Relaxed structures: Fm-3m Cu(100) on P4/nmm AgLaOS(001)

13 cells of Cu(100) on 5 of AgLaOS(001), with [05-1] along [120]; the film is strained by −0.4% and −0.4% in the plane and +0.6% along its normal. The learned potential PET-MAD placed the film on the substrate, for up to three pairs of terminations. DFT then relaxed up to 6 Å on each side of the interface, with the rest of the substrate held and the rest of the film rigid, and the same atoms of each slab alone.

The interface (Ag20Cu91La20O20S20), relaxed in r2SCAN+rVV10:
171
Lattice="4.0521 8.1043 0 -8.1043 4.0521 0 0 0 43.2" pbc="T T F"
Ag -4.05 4.048 6.705
Ag 0.002 4.048 6.705
Ag -4.05 8.1 6.705
Ag 0.002 8.1 6.705
Ag -4.05 12.152 6.705
S -0.01 2.021 7.909
S -4.062 6.073 7.909
S -0.01 6.073 7.909
S -4.062 10.125 7.909
S -0.01 10.125 7.909
La -6.08 4.052 9.558
La -2.028 4.052 9.558
La 2.024 4.052 9.558
La -2.028 8.104 9.558
La 2.024 8.104 9.558
O -4.053 4.051 10.748
O -0.001 4.051 10.748
O -4.053 8.103 10.748
O -0.001 8.103 10.748
O 4.051 8.103 10.748
O -2.027 2.026 10.774
O -6.079 6.078 10.774
O -2.027 6.078 10.774
O 2.025 6.078 10.774
O -2.027 10.13 10.774
La -4.052 2.026 12.004
La 0 2.026 12.004
La -4.052 6.078 12.004
La 0 6.078 12.004
La -4.052 10.13 12.004
S -6.078 4.052 13.539
S -2.026 4.052 13.539
S 2.026 4.052 13.539
S -2.026 8.104 13.539
S 2.026 8.104 13.539
Ag 0 0 15.277
Ag -2.026 2.026 15.277
Ag -4.052 4.052 15.277
Ag 0 4.052 15.277
Ag -6.078 6.078 15.277
Ag -2.026 6.078 15.277
Ag 2.026 6.078 15.277
Ag -4.052 8.104 15.277
Ag 0 8.104 15.277
Ag -2.026 10.13 15.277
S -4.052 2.026 17.015
S 0 2.026 17.015
S -4.052 6.078 17.015
S 0 6.078 17.015
S -4.052 10.13 17.015
La -6.078 4.052 18.55
La -2.026 4.052 18.55
La 2.026 4.052 18.55
La -2.026 8.104 18.55
La 2.026 8.104 18.55
O -8.096 4.058 19.744
O -4.06 8.098 19.745
O -2.033 2.034 19.773
O -4.052 4.042 19.782
O 0 4.062 19.781
O -6.078 6.078 19.795
O -2.02 6.07 19.774
O 2.021 6.078 19.794
O 0 8.104 19.795
O -2.021 10.131 19.796
La -0.015 2.029 20.962
La -4.038 6.075 20.963
La -4.053 10.13 21.002
La -4.044 2.026 21.06
La -0.008 6.079 21.06
S -2.094 7.954 22.532
S 2.091 8.247 22.524
S -6.103 3.885 22.721
S -2.023 4.046 22.712
S 2.051 4.229 22.718
Ag -6.087 6.085 23.755
Ag -1.133 2.021 24.022
Ag -2.915 6.065 24.023
Ag 2.285 6.365 24.047
Ag -2.275 9.845 24.043
Cu -5.907 3.372 25.904
Cu -0.341 3.574 25.929
Cu -3.7 4.507 25.93
Cu 1.867 4.708 25.891
Cu -2.762 7.944 25.867
Cu 2.772 8.248 25.873
Cu -7.232 5.466 25.959
Cu -4.912 6.666 25.957
Cu 0.611 6.993 25.963
Cu -0.603 9.196 25.962
Cu -4.047 10.121 25.959
Cu -2.554 2.347 26.055
Cu -1.489 5.736 26.052
Cu -0.79 1.847 27.707
Cu -4.232 2.822 27.716
Cu 1.417 3.103 27.699
Cu -5.458 4.982 27.703
Cu 0.191 5.261 27.712
Cu -3.252 6.237 27.705
Cu 2.347 6.523 27.667
Cu -1.078 7.486 27.716
Cu -4.505 8.397 27.692
Cu 1.087 8.702 27.718
Cu -2.338 9.663 27.669
Cu -3.59 11.843 27.695
Cu -2.021 4.042 27.753
Cu -2.496 2.321 29.496
Cu -5.929 3.261 29.491
Cu -0.3 3.566 29.495
Cu -3.741 4.518 29.496
Cu 1.887 4.822 29.489
Cu -7.166 5.447 29.489
Cu -1.546 5.763 29.495
Cu -4.98 6.69 29.489
Cu 0.636 6.996 29.493
Cu -2.799 7.948 29.482
Cu 2.809 8.239 29.483
Cu -0.626 9.191 29.494
Cu -4.048 10.119 29.481
Cu -0.774 1.86 31.282
Cu -4.203 2.795 31.282
Cu 1.408 3.107 31.282
Cu -2.021 4.042 31.282
Cu -5.45 4.977 31.282
Cu 0.161 5.289 31.282
Cu -3.268 6.224 31.282
Cu 2.343 6.536 31.282
Cu -1.086 7.471 31.282
Cu -4.515 8.406 31.282
Cu 1.096 8.717 31.282
Cu -2.333 9.653 31.282
Cu -3.58 11.834 31.282
Cu -2.489 2.329 33.047
Cu -5.917 3.264 33.047
Cu -0.307 3.576 33.047
Cu -3.735 4.511 33.047
Cu 1.875 4.822 33.047
Cu -7.164 5.446 33.047
Cu -1.553 5.757 33.047
Cu -4.982 6.692 33.047
Cu 0.628 7.004 33.047
Cu -2.8 7.939 33.047
Cu 2.811 8.251 33.047
Cu -0.618 9.186 33.047
Cu -4.047 10.121 33.047
Cu -0.776 1.86 34.834
Cu -4.205 2.795 34.834
Cu 1.406 3.106 34.834
Cu -2.023 4.042 34.834
Cu -5.452 4.977 34.834
Cu 0.159 5.288 34.834
Cu -3.27 6.223 34.834
Cu 2.341 6.535 34.834
Cu -1.088 7.47 34.834
Cu -4.517 8.405 34.834
Cu 1.094 8.717 34.834
Cu -2.335 9.652 34.834
Cu -3.582 11.834 34.834
Cu -2.491 2.327 36.563
Cu -5.92 3.262 36.563
Cu -0.31 3.574 36.563
Cu -3.738 4.509 36.563
Cu 1.872 4.821 36.563
Cu -7.167 5.444 36.563
Cu -1.556 5.756 36.563
Cu -4.985 6.691 36.563
Cu 0.626 7.003 36.563
Cu -2.803 7.938 36.563
Cu 2.808 8.249 36.563
Cu -0.621 9.184 36.563
Cu -4.05 10.12 36.563

The strained slab of Fm-3m Cu(100) alone (Cu91), relaxed in r2SCAN+rVV10:
91
Lattice="4.0521 8.1043 0 -8.1043 4.0521 0 0 0 24" pbc="T T F"
Cu -2.488 2.325 6.692
Cu -5.917 3.261 6.692
Cu -0.307 3.573 6.693
Cu -3.734 4.508 6.692
Cu 1.875 4.82 6.693
Cu -7.163 5.444 6.692
Cu -1.552 5.756 6.693
Cu -4.981 6.69 6.692
Cu 0.63 7.002 6.693
Cu -2.799 7.937 6.693
Cu 2.812 8.248 6.692
Cu -0.617 9.183 6.693
Cu -4.047 10.118 6.693
Cu -0.773 1.858 8.43
Cu -4.202 2.794 8.43
Cu 1.409 3.105 8.43
Cu -2.02 4.04 8.43
Cu -5.448 4.976 8.43
Cu 0.162 5.287 8.43
Cu -3.266 6.222 8.43
Cu 2.344 6.534 8.43
Cu -1.085 7.47 8.431
Cu -4.513 8.404 8.43
Cu 1.098 8.716 8.43
Cu -2.332 9.651 8.43
Cu -3.578 11.833 8.43
Cu -2.487 2.326 10.214
Cu -5.916 3.261 10.214
Cu -0.305 3.573 10.214
Cu -3.734 4.508 10.214
Cu 1.877 4.82 10.214
Cu -7.162 5.443 10.214
Cu -1.552 5.755 10.214
Cu -4.981 6.69 10.214
Cu 0.63 7.001 10.214
Cu -2.799 7.937 10.214
Cu 2.812 8.249 10.214
Cu -0.617 9.184 10.214
Cu -4.046 10.119 10.214
Cu -0.772 1.858 12.001
Cu -4.201 2.793 12.001
Cu 1.41 3.105 12.001
Cu -2.019 4.04 12.001
Cu -5.448 4.976 12.001
Cu 0.163 5.287 12.001
Cu -3.266 6.222 12.001
Cu 2.345 6.534 12.001
Cu -1.084 7.469 12.001
Cu -4.513 8.404 12.001
Cu 1.098 8.716 12.001
Cu -2.331 9.651 12.001
Cu -3.578 11.833 12.001
Cu -2.487 2.327 13.766
Cu -5.915 3.262 13.766
Cu -0.305 3.574 13.766
Cu -3.733 4.509 13.766
Cu 1.877 4.821 13.766
Cu -7.162 5.444 13.766
Cu -1.552 5.756 13.766
Cu -4.98 6.691 13.766
Cu 0.63 7.003 13.766
Cu -2.798 7.938 13.766
Cu 2.812 8.25 13.766
Cu -0.616 9.185 13.766
Cu -4.045 10.12 13.766
Cu -0.774 1.858 15.553
Cu -4.203 2.793 15.553
Cu 1.408 3.105 15.553
Cu -2.021 4.04 15.553
Cu -5.45 4.975 15.553
Cu 0.161 5.287 15.553
Cu -3.268 6.222 15.553
Cu 2.343 6.534 15.553
Cu -1.086 7.469 15.553
Cu -4.515 8.404 15.553
Cu 1.096 8.716 15.553
Cu -2.333 9.651 15.553
Cu -3.58 11.832 15.553
Cu -2.49 2.325 17.282
Cu -5.918 3.261 17.282
Cu -0.308 3.572 17.282
Cu -3.736 4.507 17.282
Cu 1.874 4.819 17.282
Cu -7.165 5.442 17.282
Cu -1.554 5.754 17.282
Cu -4.983 6.689 17.282
Cu 0.627 7.001 17.282
Cu -2.801 7.936 17.282
Cu 2.809 8.248 17.282
Cu -0.619 9.183 17.282
Cu -4.048 10.118 17.282
